Relaxed structures from a DFT study of C at the Σ9 (114)[1-10] symmetric tilt grain boundary in bcc Mo

They can include metastable forms and reference structures, such as a clean host or a free molecule. Learned potentials proposed many of the starting structures, and made any amorphous part.

A periodic cell (1 C and 144 Mo atoms), relaxed in r2SCAN with the first 20 atoms held:
145
Lattice="8.9117 0 0 0 9.4523 0 0 0 27.2938" pbc="T T T"
Mo 1.114 3.699 0.082
Mo 5.57 3.699 0.082
Mo 3.342 8.425 0.082
Mo 7.798 8.425 0.082
Mo 1.114 1.07 0.304
Mo 5.57 1.07 0.304
Mo 3.342 5.796 0.304
Mo 7.798 5.796 0.304
Mo 3.342 3.192 1.466
Mo 7.798 3.192 1.466
Mo 1.114 7.918 1.466
Mo 5.57 7.918 1.466
Mo 3.342 0.528 25.355
Mo 7.798 0.528 25.355
Mo 1.114 5.255 25.355
Mo 5.57 5.255 25.355
Mo 3.342 3.078 26.033
Mo 7.798 3.078 26.033
Mo 1.114 7.804 26.033
Mo 5.57 7.804 26.033
Mo 3.343 0.621 2.088
Mo 7.799 0.622 2.087
Mo 1.114 5.348 2.085
Mo 5.571 5.348 2.085
Mo 1.116 2.655 2.859
Mo 5.571 2.655 2.859
Mo 3.343 7.381 2.855
Mo 7.8 7.382 2.858
Mo 1.117 0.053 3.554
Mo 5.572 0.053 3.555
Mo 3.344 4.781 3.555
Mo 7.8 4.78 3.555
Mo 3.344 2.121 4.344
Mo 7.8 2.12 4.344
Mo 1.116 6.848 4.344
Mo 5.572 6.848 4.344
Mo 1.116 4.244 5.042
Mo 5.573 4.244 5.042
Mo 3.345 8.97 5.047
Mo 7.8 8.969 5.046
Mo 1.117 1.611 5.809
Mo 5.572 1.611 5.809
Mo 3.344 6.337 5.804
Mo 7.8 6.338 5.807
Mo 3.345 3.718 6.519
Mo 7.801 3.72 6.521
Mo 1.117 8.445 6.523
Mo 5.572 8.445 6.523
Mo 3.344 1.072 7.307
Mo 7.8 1.071 7.315
Mo 1.117 5.802 7.309
Mo 5.572 5.802 7.309
Mo 1.116 3.184 8.013
Mo 5.571 3.184 8.013
Mo 3.344 7.915 8.024
Mo 7.799 7.909 8.021
Mo 1.113 0.553 8.776
Mo 5.574 0.554 8.776
Mo 3.344 5.285 8.764
Mo 7.8 5.285 8.768
Mo 3.344 2.656 9.483
Mo 7.8 2.673 9.488
Mo 1.113 7.396 9.493
Mo 5.576 7.396 9.494
Mo 7.8 0.01 10.281
Mo 1.114 4.744 10.265
Mo 5.575 4.744 10.266
Mo 3.344 9.449 10.27
Mo 1.116 2.136 10.977
Mo 5.574 2.135 10.977
Mo 3.345 6.873 10.991
Mo 7.801 6.865 10.995
Mo 3.345 4.193 11.635
Mo 7.801 4.169 11.676
Mo 1.124 8.888 11.707
Mo 5.566 8.887 11.707
Mo 3.345 1.641 12.404
Mo 7.802 1.611 12.369
Mo 1.116 6.332 12.383
Mo 5.575 6.331 12.383
Mo 1.064 0.949 13.738
Mo 5.629 0.949 13.738
C 3.344 3.466 13.745
Mo 3.346 5.708 13.745
Mo 7.803 5.687 13.745
Mo 1.191 3.581 13.776
Mo 5.495 3.58 13.773
Mo 7.796 8.343 13.799
Mo 3.343 8.398 13.82
Mo 3.344 1.607 15.082
Mo 7.8 1.576 15.121
Mo 1.113 6.292 15.115
Mo 5.577 6.291 15.115
Mo 7.8 4.129 15.806
Mo 1.123 8.847 15.767
Mo 5.563 8.847 15.767
Mo 3.344 4.157 15.858
Mo 1.115 2.088 16.512
Mo 5.573 2.088 16.512
Mo 3.344 6.822 16.508
Mo 7.8 6.815 16.505
Mo 1.111 4.689 17.226
Mo 5.576 4.689 17.227
Mo 3.344 9.398 17.212
Mo 7.799 9.41 17.205
Mo 3.344 2.598 18.011
Mo 7.8 2.614 18.008
Mo 1.113 7.339 18.003
Mo 5.575 7.34 18.003
Mo 1.114 0.489 18.711
Mo 5.573 0.489 18.711
Mo 3.344 5.222 18.731
Mo 7.8 5.22 18.725
Mo 1.116 3.111 19.475
Mo 5.572 3.111 19.476
Mo 3.343 7.843 19.468
Mo 7.8 7.838 19.47
Mo 3.344 0.999 20.185
Mo 7.8 0.999 20.178
Mo 1.116 5.729 20.184
Mo 5.571 5.729 20.184
Mo 3.344 3.641 20.981
Mo 7.8 3.643 20.98
Mo 1.116 8.37 20.977
Mo 5.572 8.369 20.976
Mo 1.115 1.528 21.685
Mo 5.571 1.529 21.684
Mo 3.343 6.256 21.69
Mo 7.8 6.257 21.688
Mo 1.115 4.151 22.438
Mo 5.572 4.151 22.438
Mo 3.343 8.878 22.433
Mo 7.799 8.877 22.434
Mo 3.343 2.028 23.153
Mo 7.799 2.026 23.152
Mo 1.115 6.755 23.152
Mo 5.571 6.755 23.152
Mo 3.343 4.686 23.942
Mo 7.799 4.686 23.942
Mo 1.115 9.411 23.941
Mo 5.571 9.412 23.942
Mo 1.115 2.56 24.652
Mo 5.571 2.559 24.651
Mo 3.343 7.285 24.655
Mo 7.799 7.286 24.653

A periodic cell (1 C and 144 Mo atoms), relaxed in r2SCAN with the first 20 atoms held:
145
Lattice="8.9117 0 0 0 9.4523 0 0 0 27.2938" pbc="T T T"
Mo 1.114 3.699 0.082
Mo 5.57 3.699 0.082
Mo 3.342 8.425 0.082
Mo 7.798 8.425 0.082
Mo 1.114 1.07 0.304
Mo 5.57 1.07 0.304
Mo 3.342 5.796 0.304
Mo 7.798 5.796 0.304
Mo 3.342 3.192 1.466
Mo 7.798 3.192 1.466
Mo 1.114 7.918 1.466
Mo 5.57 7.918 1.466
Mo 3.342 0.528 25.355
Mo 7.798 0.528 25.355
Mo 1.114 5.255 25.355
Mo 5.57 5.255 25.355
Mo 3.342 3.078 26.033
Mo 7.798 3.078 26.033
Mo 1.114 7.804 26.033
Mo 5.57 7.804 26.033
Mo 3.342 0.622 2.085
Mo 7.797 0.622 2.084
Mo 1.114 5.349 2.083
Mo 5.571 5.349 2.083
Mo 1.115 2.656 2.856
Mo 5.571 2.656 2.856
Mo 3.343 7.382 2.857
Mo 7.799 7.382 2.857
Mo 1.115 0.055 3.552
Mo 5.571 0.055 3.552
Mo 3.343 4.781 3.554
Mo 7.799 4.781 3.554
Mo 3.342 2.122 4.342
Mo 7.798 2.122 4.342
Mo 1.115 6.848 4.344
Mo 5.57 6.847 4.343
Mo 1.115 4.246 5.04
Mo 5.571 4.246 5.041
Mo 3.343 8.97 5.04
Mo 7.798 8.97 5.04
Mo 1.114 1.613 5.803
Mo 5.571 1.614 5.803
Mo 3.342 6.337 5.808
Mo 7.798 6.337 5.809
Mo 3.342 3.721 6.52
Mo 7.798 3.721 6.52
Mo 1.115 8.446 6.516
Mo 5.57 8.446 6.517
Mo 3.342 1.074 7.305
Mo 7.798 1.074 7.306
Mo 1.114 5.801 7.31
Mo 5.569 5.8 7.308
Mo 1.113 3.191 8.009
Mo 5.569 3.186 8.011
Mo 3.342 7.911 8.013
Mo 7.796 7.911 8.013
Mo 1.112 0.556 8.763
Mo 5.569 0.561 8.759
Mo 3.343 5.281 8.777
Mo 7.794 5.281 8.777
Mo 3.341 2.675 9.484
Mo 7.797 2.675 9.484
Mo 1.113 7.393 9.486
Mo 5.569 7.401 9.483
Mo 3.346 0.012 10.259
Mo 7.792 0.012 10.259
Mo 1.113 4.74 10.28
Mo 5.569 4.746 10.273
Mo 1.114 2.115 10.948
Mo 5.569 2.144 10.975
Mo 3.338 6.872 10.983
Mo 7.802 6.871 10.983
Mo 3.344 4.17 11.712
Mo 7.794 4.17 11.713
Mo 1.115 8.895 11.68
Mo 5.57 8.894 11.67
Mo 3.346 1.589 12.354
Mo 7.794 1.588 12.353
Mo 1.115 6.363 12.397
Mo 5.57 6.353 12.373
Mo 1.113 3.63 13.444
Mo 1.115 0.978 13.697
Mo 5.57 0.987 13.703
Mo 3.387 5.762 13.722
Mo 7.755 5.764 13.722
Mo 5.566 3.632 13.849
Mo 3.323 8.364 13.964
Mo 7.809 8.366 13.966
Mo 3.369 1.524 15.084
Mo 7.768 1.524 15.082
Mo 1.113 6.205 15.123
Mo 5.569 6.275 15.122
C 1.112 4.06 15.444
Mo 3.297 4.11 15.738
Mo 7.839 4.111 15.737
Mo 1.111 8.837 15.737
Mo 5.568 8.842 15.759
Mo 1.112 2.121 16.433
Mo 5.568 2.097 16.486
Mo 3.343 6.807 16.525
Mo 7.792 6.806 16.524
Mo 5.568 4.677 17.201
Mo 3.337 9.423 17.197
Mo 7.799 9.423 17.196
Mo 1.112 4.757 17.417
Mo 3.343 2.614 18.003
Mo 7.795 2.615 18.003
Mo 5.569 7.349 18.001
Mo 1.112 7.364 18.003
Mo 1.112 0.494 18.705
Mo 5.568 0.494 18.697
Mo 3.363 5.22 18.727
Mo 7.772 5.22 18.727
Mo 1.113 3.093 19.481
Mo 5.569 3.108 19.463
Mo 3.343 7.847 19.472
Mo 7.795 7.847 19.472
Mo 3.343 1 20.178
Mo 7.795 1 20.178
Mo 5.569 5.732 20.187
Mo 1.113 5.75 20.23
Mo 3.343 3.646 20.98
Mo 7.796 3.646 20.981
Mo 1.113 8.376 20.978
Mo 5.569 8.373 20.977
Mo 1.114 1.529 21.689
Mo 5.569 1.53 21.678
Mo 3.344 6.26 21.688
Mo 7.794 6.26 21.687
Mo 1.114 4.151 22.438
Mo 5.569 4.152 22.434
Mo 3.342 8.881 22.434
Mo 7.797 8.882 22.434
Mo 3.342 2.029 23.151
Mo 7.797 2.029 23.151
Mo 1.113 6.761 23.166
Mo 5.57 6.758 23.156
Mo 3.343 4.688 23.944
Mo 7.798 4.688 23.944
Mo 1.115 9.415 23.939
Mo 5.571 9.414 23.94
Mo 1.115 2.56 24.655
Mo 5.571 2.561 24.651
Mo 3.344 7.287 24.651
Mo 7.798 7.288 24.65

A periodic cell (1 C and 144 Mo atoms), relaxed in r2SCAN with the first 20 atoms held:
145
Lattice="8.9117 0 0 0 9.4523 0 0 0 27.2938" pbc="T T T"
Mo 1.114 3.699 0.082
Mo 5.57 3.699 0.082
Mo 3.342 8.425 0.082
Mo 7.798 8.425 0.082
Mo 1.114 1.07 0.304
Mo 5.57 1.07 0.304
Mo 3.342 5.796 0.304
Mo 7.798 5.796 0.304
Mo 3.342 3.192 1.466
Mo 7.798 3.192 1.466
Mo 1.114 7.918 1.466
Mo 5.57 7.918 1.466
Mo 3.342 0.528 25.355
Mo 7.798 0.528 25.355
Mo 1.114 5.255 25.355
Mo 5.57 5.255 25.355
Mo 3.342 3.078 26.033
Mo 7.798 3.078 26.033
Mo 1.114 7.804 26.033
Mo 5.57 7.804 26.033
Mo 3.342 0.621 2.086
Mo 7.798 0.62 2.085
Mo 1.113 5.347 2.085
Mo 5.572 5.346 2.086
Mo 1.115 2.654 2.859
Mo 5.571 2.654 2.859
Mo 3.343 7.378 2.855
Mo 7.799 7.379 2.859
Mo 1.116 0.051 3.553
Mo 5.571 0.051 3.553
Mo 3.344 4.78 3.556
Mo 7.8 4.778 3.556
Mo 3.344 2.123 4.33
Mo 7.8 2.12 4.339
Mo 1.115 6.844 4.345
Mo 5.572 6.844 4.344
Mo 1.116 4.242 5.045
Mo 5.573 4.242 5.045
Mo 3.345 8.965 5.04
Mo 7.8 8.965 5.045
Mo 1.112 1.608 5.807
Mo 5.576 1.608 5.806
Mo 3.344 6.33 5.804
Mo 7.8 6.331 5.816
Mo 3.344 3.72 6.521
Mo 7.8 3.716 6.522
Mo 1.115 8.441 6.518
Mo 5.572 8.441 6.519
Mo 3.344 1.089 7.262
Mo 7.8 1.071 7.304
Mo 1.114 5.791 7.314
Mo 5.572 5.791 7.314
Mo 1.114 3.183 8.016
Mo 5.573 3.184 8.017
Mo 3.343 7.883 8.006
Mo 7.799 7.897 8.025
Mo 1.091 0.548 8.766
Mo 5.595 0.548 8.765
Mo 3.343 5.274 8.787
Mo 7.799 5.274 8.796
Mo 3.343 2.685 9.491
Mo 7.799 2.671 9.493
Mo 1.114 7.386 9.491
Mo 5.573 7.387 9.491
Mo 3.342 0.075 10.074
Mo 1.118 4.741 10.294
Mo 5.568 4.741 10.293
Mo 7.8 9.448 10.287
Mo 1.113 2.12 10.968
Mo 5.575 2.12 10.968
Mo 7.799 6.864 11.007
Mo 3.344 6.886 11.059
Mo 3.344 4.139 11.746
Mo 7.8 4.147 11.726
Mo 1.158 8.87 11.749
Mo 5.53 8.869 11.747
C 3.344 8.816 12.046
Mo 3.345 1.504 12.373
Mo 7.8 1.578 12.371
Mo 1.088 6.277 12.409
Mo 5.601 6.277 12.409
Mo 1.128 3.641 13.537
Mo 5.558 3.64 13.537
Mo 7.798 8.357 13.657
Mo 1.073 1.036 13.768
Mo 5.62 1.035 13.767
Mo 3.347 5.699 13.787
Mo 7.802 5.715 13.784
Mo 3.343 8.345 14.04
Mo 3.346 1.606 15.099
Mo 7.801 1.597 15.123
Mo 1.115 6.286 15.142
Mo 5.575 6.286 15.141
Mo 3.344 4.131 15.804
Mo 7.8 4.133 15.811
Mo 1.114 8.86 15.772
Mo 5.574 8.859 15.772
Mo 1.12 2.099 16.51
Mo 5.568 2.1 16.51
Mo 3.344 6.797 16.541
Mo 7.8 6.825 16.517
Mo 1.111 4.688 17.227
Mo 5.577 4.689 17.227
Mo 3.344 9.417 17.209
Mo 7.799 9.422 17.215
Mo 3.344 2.615 18.008
Mo 7.8 2.622 18.011
Mo 1.117 7.348 18.011
Mo 5.572 7.349 18.011
Mo 1.113 0.495 18.715
Mo 5.574 0.495 18.715
Mo 3.344 5.222 18.728
Mo 7.8 5.226 18.732
Mo 1.115 3.117 19.475
Mo 5.572 3.117 19.475
Mo 3.344 7.848 19.479
Mo 7.799 7.845 19.478
Mo 3.344 1.005 20.182
Mo 7.8 1.005 20.183
Mo 1.115 5.731 20.186
Mo 5.572 5.731 20.185
Mo 3.344 3.647 20.983
Mo 7.8 3.647 20.981
Mo 1.115 8.374 20.979
Mo 5.572 8.374 20.979
Mo 1.116 1.533 21.685
Mo 5.571 1.533 21.685
Mo 3.344 6.26 21.69
Mo 7.799 6.261 21.691
Mo 1.115 4.154 22.439
Mo 5.571 4.154 22.439
Mo 3.343 8.882 22.438
Mo 7.799 8.882 22.437
Mo 3.343 2.03 23.153
Mo 7.799 2.03 23.153
Mo 1.115 6.757 23.153
Mo 5.571 6.757 23.153
Mo 3.344 4.688 23.944
Mo 7.799 4.689 23.944
Mo 1.115 9.414 23.942
Mo 5.571 9.414 23.943
Mo 1.115 2.561 24.653
Mo 5.571 2.561 24.653
Mo 3.343 7.288 24.653
Mo 7.799 7.288 24.654

A periodic cell (1 C and 144 Mo atoms), relaxed in r2SCAN with the first 20 atoms held:
145
Lattice="8.9117 0 0 0 9.4523 0 0 0 27.2938" pbc="T T T"
Mo 1.114 3.699 0.082
Mo 5.57 3.699 0.082
Mo 3.342 8.425 0.082
Mo 7.798 8.425 0.082
Mo 1.114 1.07 0.304
Mo 5.57 1.07 0.304
Mo 3.342 5.796 0.304
Mo 7.798 5.796 0.304
Mo 3.342 3.192 1.466
Mo 7.798 3.192 1.466
Mo 1.114 7.918 1.466
Mo 5.57 7.918 1.466
Mo 3.342 0.528 25.355
Mo 7.798 0.528 25.355
Mo 1.114 5.255 25.355
Mo 5.57 5.255 25.355
Mo 3.342 3.078 26.033
Mo 7.798 3.078 26.033
Mo 1.114 7.804 26.033
Mo 5.57 7.804 26.033
Mo 3.338 0.625 2.086
Mo 7.795 0.625 2.086
Mo 1.111 5.352 2.084
Mo 5.567 5.351 2.083
Mo 1.111 2.662 2.862
Mo 5.567 2.661 2.86
Mo 3.339 7.388 2.859
Mo 7.795 7.388 2.859
Mo 1.11 0.062 3.555
Mo 5.565 0.062 3.554
Mo 3.338 4.788 3.556
Mo 7.793 4.788 3.553
Mo 3.336 2.131 4.343
Mo 7.791 2.132 4.343
Mo 1.108 6.858 4.342
Mo 5.564 6.859 4.342
Mo 1.108 4.256 5.043
Mo 5.563 4.257 5.043
Mo 3.336 8.983 5.046
Mo 7.791 8.983 5.046
Mo 1.106 1.625 5.811
Mo 5.56 1.625 5.812
Mo 3.333 6.352 5.808
Mo 7.789 6.353 5.807
Mo 3.331 3.736 6.526
Mo 7.788 3.737 6.52
Mo 1.104 8.465 6.523
Mo 5.559 8.464 6.522
Mo 3.33 1.094 7.31
Mo 7.787 1.092 7.307
Mo 1.102 5.824 7.302
Mo 5.557 5.822 7.303
Mo 1.1 3.205 8.018
Mo 5.556 3.205 8.013
Mo 3.329 7.937 8.022
Mo 7.783 7.933 8.017
Mo 1.097 0.574 8.787
Mo 5.554 0.577 8.79
Mo 3.326 5.306 8.778
Mo 7.783 5.305 8.771
Mo 3.326 2.69 9.5
Mo 7.78 2.694 9.481
Mo 1.101 7.425 9.479
Mo 5.553 7.424 9.486
Mo 7.782 0.042 10.275
Mo 3.328 0.053 10.288
Mo 1.091 4.78 10.258
Mo 5.556 4.774 10.26
Mo 1.099 2.169 10.988
Mo 5.543 2.164 10.977
Mo 3.329 6.903 10.981
Mo 7.778 6.9 10.979
Mo 3.34 4.23 11.696
Mo 7.75 4.206 11.685
Mo 1.101 8.923 11.736
Mo 5.555 8.927 11.74
Mo 7.785 1.633 12.365
Mo 3.322 1.687 12.446
Mo 1.087 6.371 12.365
Mo 5.562 6.353 12.376
Mo 1.048 3.782 13.38
Mo 3.335 8.401 13.403
Mo 5.612 3.712 13.46
Mo 5.622 1.066 13.742
Mo 7.803 8.384 13.717
Mo 1.065 1.011 13.78
Mo 3.342 5.77 13.76
Mo 7.779 5.756 13.759
C 2.253 2.62 14.523
Mo 7.779 1.58 15.13
Mo 1.112 6.276 15.122
Mo 5.565 6.27 15.128
Mo 3.493 1.172 15.188
Mo 3.3 4.029 15.695
Mo 7.801 4.13 15.803
Mo 1.107 8.81 15.776
Mo 5.658 8.798 15.783
Mo 1.13 2.086 16.451
Mo 5.592 2.07 16.534
Mo 3.351 6.806 16.499
Mo 7.815 6.784 16.511
Mo 1.126 4.681 17.227
Mo 5.575 4.667 17.211
Mo 7.821 9.393 17.214
Mo 3.353 9.345 17.336
Mo 3.359 2.573 17.988
Mo 7.804 2.616 18.012
Mo 1.118 7.318 18.017
Mo 5.587 7.315 18.014
Mo 1.111 0.477 18.727
Mo 5.594 0.468 18.736
Mo 3.353 5.19 18.696
Mo 7.802 5.2 18.733
Mo 1.124 3.091 19.456
Mo 5.573 3.099 19.478
Mo 3.35 7.813 19.487
Mo 7.809 7.819 19.477
Mo 3.348 0.991 20.203
Mo 7.808 0.988 20.181
Mo 1.123 5.708 20.182
Mo 5.575 5.706 20.182
Mo 3.348 3.625 20.971
Mo 7.805 3.631 20.981
Mo 1.122 8.357 20.984
Mo 5.578 8.355 20.986
Mo 1.119 1.52 21.688
Mo 5.578 1.519 21.689
Mo 3.348 6.237 21.683
Mo 7.804 6.244 21.689
Mo 1.119 4.139 22.432
Mo 5.573 4.141 22.437
Mo 3.346 8.867 22.44
Mo 7.804 8.867 22.438
Mo 3.345 2.022 23.155
Mo 7.802 2.021 23.152
Mo 1.119 6.745 23.153
Mo 5.573 6.746 23.154
Mo 3.345 4.679 23.939
Mo 7.802 4.681 23.943
Mo 1.116 9.407 23.944
Mo 5.573 9.408 23.945
Mo 1.117 2.557 24.654
Mo 5.573 2.557 24.654
Mo 3.345 7.28 24.654
Mo 7.8 7.281 24.656

A periodic cell (1 C and 144 Mo atoms), relaxed in r2SCAN with the first 20 atoms held:
145
Lattice="8.9117 0 0 0 9.4523 0 0 0 27.2938" pbc="T T T"
Mo 1.114 3.699 0.082
Mo 5.57 3.699 0.082
Mo 3.342 8.425 0.082
Mo 7.798 8.425 0.082
Mo 1.114 1.07 0.304
Mo 5.57 1.07 0.304
Mo 3.342 5.796 0.304
Mo 7.798 5.796 0.304
Mo 3.342 3.192 1.466
Mo 7.798 3.192 1.466
Mo 1.114 7.918 1.466
Mo 5.57 7.918 1.466
Mo 3.342 0.528 25.355
Mo 7.798 0.528 25.355
Mo 1.114 5.255 25.355
Mo 5.57 5.255 25.355
Mo 3.342 3.078 26.033
Mo 7.798 3.078 26.033
Mo 1.114 7.804 26.033
Mo 5.57 7.804 26.033
Mo 3.34 0.619 2.086
Mo 7.796 0.619 2.085
Mo 1.112 5.343 2.089
Mo 5.568 5.343 2.086
Mo 1.112 2.65 2.857
Mo 5.568 2.65 2.857
Mo 3.341 7.374 2.853
Mo 7.796 7.373 2.856
Mo 1.112 0.046 3.552
Mo 5.567 0.046 3.551
Mo 3.338 4.771 3.554
Mo 7.796 4.771 3.558
Mo 3.337 2.111 4.343
Mo 7.793 2.112 4.34
Mo 1.109 6.835 4.342
Mo 5.565 6.836 4.341
Mo 1.109 4.228 5.048
Mo 5.566 4.231 5.044
Mo 3.336 8.956 5.042
Mo 7.794 8.957 5.039
Mo 1.109 1.598 5.805
Mo 5.562 1.597 5.805
Mo 3.336 6.322 5.805
Mo 7.792 6.315 5.81
Mo 3.335 3.705 6.519
Mo 7.79 3.699 6.529
Mo 1.106 8.43 6.515
Mo 5.562 8.428 6.513
Mo 3.33 1.058 7.31
Mo 7.79 1.061 7.287
Mo 1.104 5.777 7.311
Mo 5.563 5.775 7.31
Mo 1.103 3.16 8.032
Mo 5.565 3.167 8.012
Mo 3.329 7.886 8.013
Mo 7.788 7.88 8.001
Mo 1.115 0.537 8.763
Mo 5.543 0.528 8.756
Mo 3.337 5.261 8.762
Mo 7.785 5.251 8.799
Mo 7.78 2.625 9.505
Mo 3.336 2.67 9.483
Mo 1.108 7.371 9.479
Mo 5.552 7.369 9.482
Mo 7.785 9.397 10.148
Mo 1.101 4.732 10.263
Mo 5.566 4.718 10.281
Mo 3.316 9.447 10.27
Mo 1.099 2.131 11.042
Mo 5.545 2.116 10.959
Mo 3.324 6.832 10.986
Mo 7.788 6.854 10.997
Mo 3.338 4.168 11.684
Mo 1.119 8.845 11.707
Mo 5.479 8.834 11.697
Mo 7.838 4.058 11.787
Mo 7.64 1.202 12.305
Mo 3.358 1.611 12.365
Mo 1.117 6.309 12.377
Mo 5.579 6.303 12.371
C 8.887 2.64 12.961
Mo 1.151 1.009 13.705
Mo 5.512 1.044 13.746
Mo 3.369 5.75 13.732
Mo 7.802 5.756 13.731
Mo 3.324 8.382 13.842
Mo 5.523 3.691 14
Mo 1.198 3.768 14.11
Mo 7.801 8.38 14.081
Mo 3.351 1.597 15.126
Mo 7.812 1.651 15.053
Mo 1.139 6.332 15.13
Mo 5.581 6.312 15.121
Mo 1.124 8.883 15.745
Mo 5.584 8.882 15.749
Mo 3.391 4.163 15.802
Mo 7.798 4.185 15.794
Mo 1.127 2.12 16.505
Mo 5.595 2.111 16.514
Mo 3.361 6.848 16.516
Mo 7.81 6.852 16.514
Mo 7.81 -0.001 17.202
Mo 1.135 4.723 17.234
Mo 5.583 4.716 17.23
Mo 3.354 9.439 17.214
Mo 3.359 2.635 18.014
Mo 7.813 2.632 17.997
Mo 1.126 7.367 18.016
Mo 5.585 7.365 18.01
Mo 1.128 0.51 18.705
Mo 5.582 0.512 18.704
Mo 3.354 5.24 18.723
Mo 7.812 5.241 18.717
Mo 1.127 3.132 19.471
Mo 5.583 3.131 19.476
Mo 3.355 7.86 19.473
Mo 7.809 7.864 19.468
Mo 3.353 1.018 20.185
Mo 7.809 1.02 20.183
Mo 5.582 5.748 20.19
Mo 1.125 5.75 20.191
Mo 3.351 3.659 20.98
Mo 7.809 3.659 20.975
Mo 1.124 8.387 20.977
Mo 5.581 8.387 20.978
Mo 1.122 1.542 21.683
Mo 5.579 1.542 21.683
Mo 3.35 6.271 21.689
Mo 7.805 6.27 21.687
Mo 1.121 4.163 22.436
Mo 5.577 4.162 22.436
Mo 3.349 8.89 22.434
Mo 7.805 8.889 22.433
Mo 3.348 2.037 23.154
Mo 7.803 2.037 23.154
Mo 1.12 6.764 23.155
Mo 5.576 6.765 23.154
Mo 3.347 4.693 23.943
Mo 7.802 4.692 23.94
Mo 1.118 9.419 23.942
Mo 5.575 9.419 23.942
Mo 1.117 2.566 24.649
Mo 5.573 2.565 24.651
Mo 3.345 7.292 24.652
Mo 7.801 7.291 24.652

A periodic cell (1 C and 143 Mo atoms), relaxed in r2SCAN with the first 20 atoms held:
144
Lattice="8.9117 0 0 0 9.4523 0 0 0 27.2938" pbc="T T T"
Mo 1.114 3.699 0.082
Mo 5.57 3.699 0.082
Mo 3.342 8.425 0.082
Mo 7.798 8.425 0.082
Mo 1.114 1.07 0.304
Mo 5.57 1.07 0.304
Mo 3.342 5.796 0.304
Mo 7.798 5.796 0.304
Mo 3.342 3.192 1.466
Mo 7.798 3.192 1.466
Mo 1.114 7.918 1.466
Mo 5.57 7.918 1.466
Mo 3.342 0.528 25.355
Mo 7.798 0.528 25.355
Mo 1.114 5.255 25.355
Mo 5.57 5.255 25.355
Mo 3.342 3.078 26.033
Mo 7.798 3.078 26.033
Mo 1.114 7.804 26.033
Mo 5.57 7.804 26.033
Mo 3.343 0.624 2.1
Mo 7.798 0.624 2.101
Mo 1.114 5.349 2.099
Mo 5.571 5.349 2.097
Mo 1.116 2.66 2.876
Mo 5.572 2.661 2.874
Mo 3.342 7.386 2.869
Mo 7.8 7.387 2.871
Mo 1.116 0.058 3.573
Mo 5.572 0.057 3.571
Mo 3.343 4.786 3.568
Mo 7.8 4.785 3.57
Mo 3.343 2.126 4.363
Mo 7.8 2.126 4.364
Mo 1.115 6.856 4.364
Mo 5.571 6.855 4.362
Mo 1.116 4.251 5.069
Mo 5.572 4.25 5.066
Mo 3.342 8.977 5.071
Mo 7.801 8.977 5.071
Mo 1.115 1.616 5.848
Mo 5.572 1.616 5.839
Mo 3.343 6.349 5.829
Mo 7.8 6.349 5.834
Mo 3.344 3.731 6.543
Mo 7.799 3.732 6.548
Mo 1.115 8.455 6.561
Mo 5.571 8.459 6.555
Mo 3.338 1.085 7.342
Mo 1.113 5.817 7.34
Mo 5.571 5.819 7.338
Mo 7.805 1.084 7.353
Mo 5.572 3.195 8.046
Mo 1.116 3.194 8.06
Mo 3.339 7.937 8.065
Mo 7.799 7.933 8.066
Mo 5.573 0.569 8.82
Mo 3.339 5.306 8.791
Mo 7.802 5.303 8.8
Mo 1.111 0.558 8.855
Mo 3.336 2.669 9.512
Mo 7.804 2.685 9.529
Mo 1.111 7.425 9.55
Mo 5.575 7.416 9.523
Mo 3.331 0.016 10.331
Mo 1.111 4.761 10.289
Mo 5.573 4.768 10.291
Mo 7.817 0.031 10.354
Mo 5.577 2.154 11.01
Mo 3.318 6.914 11.033
Mo 7.812 6.904 11.034
Mo 1.12 2.139 11.073
Mo 3.344 4.203 11.654
Mo 7.801 4.185 11.712
Mo 5.569 8.903 11.738
Mo 1.131 8.985 12.091
Mo 7.845 1.636 12.424
Mo 3.347 1.65 12.423
Mo 5.556 6.349 12.398
Mo 1.106 6.351 12.41
Mo 5.632 0.995 13.743
C 3.258 3.438 13.748
Mo 3.31 5.682 13.747
Mo 7.785 5.692 13.745
Mo 1.113 3.559 13.768
Mo 5.461 3.619 13.808
Mo 7.895 8.43 13.797
Mo 3.261 8.466 13.799
Mo 3.323 1.592 15.053
Mo 7.862 1.554 15.055
Mo 1.101 6.289 15.1
Mo 5.555 6.299 15.101
Mo 1.131 8.919 15.462
Mo 5.564 8.854 15.743
Mo 7.797 4.12 15.759
Mo 3.336 4.152 15.844
Mo 1.116 2.08 16.421
Mo 5.569 2.094 16.474
Mo 7.806 6.841 16.468
Mo 3.318 6.85 16.471
Mo 7.81 9.42 17.143
Mo 1.102 4.696 17.208
Mo 5.575 4.7 17.199
Mo 3.331 9.41 17.161
Mo 3.333 2.602 17.982
Mo 7.8 2.615 17.963
Mo 5.571 7.349 17.98
Mo 1.108 7.355 17.959
Mo 1.11 0.485 18.646
Mo 5.569 0.496 18.673
Mo 3.338 5.231 18.707
Mo 7.798 5.226 18.694
Mo 1.112 3.113 19.433
Mo 5.571 3.113 19.443
Mo 3.338 7.856 19.434
Mo 7.796 7.852 19.432
Mo 7.802 1.004 20.145
Mo 3.336 1.005 20.156
Mo 1.11 5.736 20.161
Mo 5.568 5.738 20.159
Mo 1.113 8.372 20.946
Mo 5.569 8.377 20.949
Mo 3.342 3.647 20.959
Mo 7.795 3.648 20.954
Mo 1.113 1.529 21.652
Mo 5.569 1.53 21.66
Mo 3.341 6.262 21.669
Mo 7.797 6.262 21.665
Mo 1.113 4.154 22.416
Mo 5.57 4.153 22.419
Mo 3.339 8.882 22.414
Mo 7.799 8.881 22.414
Mo 3.34 2.028 23.14
Mo 7.798 2.027 23.137
Mo 1.114 6.759 23.138
Mo 5.57 6.758 23.139
Mo 3.342 4.688 23.931
Mo 7.799 4.688 23.929
Mo 1.114 9.412 23.927
Mo 5.57 9.413 23.929
Mo 1.115 2.562 24.637
Mo 5.571 2.561 24.639
Mo 3.342 7.287 24.645
Mo 7.799 7.288 24.643
